Relaxed surfaces of BiSc3S6 (Fdd2)

Miller indices refer to the conventional cell with roughly a = 10.6 Å, b = 7.5 Å, c = 22.4 Å. A slab's termination, or an adsorbate's site, needn't be the most stable one. Unless it was free, the lattice is the bulk crystal's, which may come from another functional.

A (100) slab (4 Bi, 24 S and 12 Sc atoms), relaxed in r2SCAN+rVV10:
40
Lattice="7.4196 0 0 -3.7098 11.4956 0 0 0 23.085" pbc="T T F"
S -1.964 7.304 7.178
S 1.708 3.938 7.45
S 5.633 3.879 7.523
Bi 3.773 9.756 7.455
S 1.796 0.231 7.57
S 5.626 0.192 7.561
S 1.886 7.352 7.649
Sc -0.084 2.006 7.768
Sc 3.805 5.616 7.772
Sc -0.146 5.752 7.796
Sc 1.858 7.629 10.148
S 0.1 9.639 10.062
S 3.701 9.605 10.051
Sc -1.801 11.464 10.07
Sc 1.852 11.488 10.072
S 0.021 1.727 10.214
Bi 1.874 3.875 10.247
S 0 5.834 10.316
S 3.735 5.827 10.287
S 3.724 1.73 10.371
S 1.869 7.478 12.714
S 1.855 0.086 12.769
S 5.59 0.079 12.798
Bi 0.019 9.623 12.838
Sc 3.713 1.881 12.937
S -1.834 7.474 12.871
S 1.955 3.891 13.023
S 5.556 3.857 13.034
Sc 0.054 5.716 13.015
Sc 3.707 5.74 13.013
Sc 1.709 0.004 15.289
Sc -1.939 7.754 15.317
Sc 1.95 11.363 15.313
S 3.741 1.605 15.436
S 3.771 5.94 15.524
S -0.058 5.978 15.515
Bi 5.627 4.008 15.63
S 3.778 9.627 15.562
S -0.147 9.685 15.635
S -0.109 1.556 15.907

A (001) slab (2 Bi, 12 S and 6 Sc atoms), relaxed in r2SCAN+rVV10 with the first 6 atoms held:
20
Lattice="6.4722 0 0 -2.2194 6.0798 0 0 0 24.4165" pbc="T T F"
S 4.374 1.437 11.015
S -0.121 4.643 11.015
Sc 0 0 11.219
Bi 3.236 0 13.198
S 0.926 1.524 13.214
S 3.327 4.556 13.214
Bi 0 0 7.464
S 4.225 1.587 7.526
S 0.028 4.493 7.526
Sc 3.236 0 9.198
Sc -1.11 3.04 9.209
S 1.029 1.488 9.316
S 3.224 4.592 9.316
Sc 0 0 15.104
Sc 2.126 3.04 15.074
S 4.321 1.573 15.154
S -0.069 4.507 15.154
Sc 3.236 0 16.677
S 1.241 1.421 16.835
S 3.012 4.659 16.835

A (013) slab (8 Bi, 48 S and 24 Sc atoms), relaxed in r2SCAN+rVV10 with the first 40 atoms held:
80
Lattice="10.607 0 0 0 16.0004 0 0 0 23.1657" pbc="T T F"
S 2.543 6.404 10.115
S 5.412 14.405 10.115
Sc 7.955 3.829 10.238
S 8.064 6.369 10.152
Sc 0 11.829 10.238
S 10.498 14.37 10.152
Bi 5.303 1.245 10.319
S 2.537 1.31 10.277
Sc 2.652 3.872 10.281
S 10.6 3.953 10.348
Sc 0 6.534 10.275
Bi 2.652 9.246 10.319
S 5.418 9.31 10.277
Sc 5.303 11.872 10.281
S 7.962 11.953 10.348
Sc 7.955 14.534 10.275
S 8.07 1.205 10.385
S 5.31 3.942 10.359
S 10.492 9.205 10.385
S 2.645 11.943 10.359
S 2.76 3.789 12.817
S 7.847 3.824 12.781
S 0.109 11.824 12.781
S 5.195 11.789 12.817
Sc 2.652 1.248 12.904
Sc 7.955 1.292 12.946
Sc 5.303 3.953 12.941
S 0.115 6.73 12.942
Sc 5.303 9.248 12.904
Sc 0 9.292 12.946
Sc 2.652 11.953 12.941
S 7.84 14.73 12.942
S 0.007 1.362 13.024
S 5.297 1.372 13.014
Bi 7.955 6.665 12.985
S 2.659 9.372 13.014
S 7.948 9.362 13.024
Bi 0 14.665 12.985
S 5.189 6.625 13.05
S 2.767 14.625 13.05
S 0.266 0.956 7.135
S 7.69 8.957 7.135
S 5.143 0.889 7.492
S 5.313 6.549 7.49
S 2.812 8.889 7.492
S 2.642 14.549 7.49
Bi 10.461 3.723 7.7
S 2.718 3.774 7.75
S 7.811 3.977 7.716
Sc 2.823 6.442 7.697
Sc 7.838 6.53 7.725
S 10.592 6.467 7.677
Bi 8.101 11.723 7.7
S 5.237 11.774 7.75
S 0.144 11.977 7.716
Sc 5.132 14.442 7.697
Sc 0.117 14.53 7.725
S 7.97 14.467 7.677
Sc 2.662 1.044 7.753
Sc 5.293 9.044 7.753
Sc 0.049 6.602 15.416
Sc 7.906 14.602 15.416
S 8.032 1.105 15.498
S 2.456 1.177 15.472
Sc 10.492 1.457 15.464
Bi 2.66 4.094 15.549
S 5.418 4.213 15.488
Sc 5.23 6.64 15.478
S 10.53 9.105 15.498
S 5.499 9.177 15.472
Sc 8.071 9.458 15.464
Bi 5.295 12.094 15.549
S 2.537 12.213 15.488
Sc 2.726 14.64 15.478
S 7.982 6.835 15.721
S 10.58 14.835 15.721
S 10.567 4.042 15.812
S 7.996 12.043 15.812
S 2.631 6.653 15.872
S 5.324 14.653 15.872
